Relaxed point defects in Co3Ti (Pm-3m)

Each is one defect in a periodic cell, named by the atoms that it adds and removes. Nearby atoms may have rearranged, and its site needn't be the most stable one. Unless it was free, the lattice is the bulk crystal's, which may come from another functional.

One interstitial H atom (Co27HTi9, net moment 24.5 μB), relaxed in r2SCAN with the lattice free:
37
Lattice="10.7706 -3.5905 7.1806 3.5905 -7.1806 10.7706 10.7708 -10.7708 10.7708" pbc="T T T"
Ti 3.571 -3.574 3.61
Co 5.392 -3.573 5.4
Co 5.395 -5.37 7.216
Co 8.98 -5.367 7.197
Co 5.396 -7.172 8.988
Co 8.972 -7.157 8.994
Co 10.767 -5.372 8.983
Ti 10.779 -10.732 10.786
Co 8.973 -8.959 10.766
Ti 7.184 -7.16 10.808
Ti 10.781 -7.172 10.793
Co 8.976 -10.756 12.582
Co 12.571 -10.785 12.578
Co 7.205 -8.966 12.581
Co 10.744 -8.963 12.58
H 12.569 -8.96 12.581
Co 14.394 -8.956 12.582
Co 12.569 -12.55 14.376
Co 16.157 -12.558 14.384
Ti 10.797 -10.755 14.372
Ti 14.358 -10.748 14.369
Co 12.566 -8.961 14.406
Co 12.568 -14.315 16.175
Co 10.754 -12.544 16.171
Co 14.372 -12.547 16.179
Co 17.954 -12.55 16.174
Co 12.57 -10.775 16.177
Ti 10.774 -14.35 17.944
Ti 14.36 -14.368 17.967
Ti 17.955 -14.345 17.967
Co 16.159 -12.553 17.965
Co 14.365 -16.14 19.762
Co 17.956 -16.141 19.759
Co 16.159 -14.325 19.755
Co 16.163 -16.139 21.527
Co 19.753 -16.133 21.549
Co 19.75 -17.936 23.352
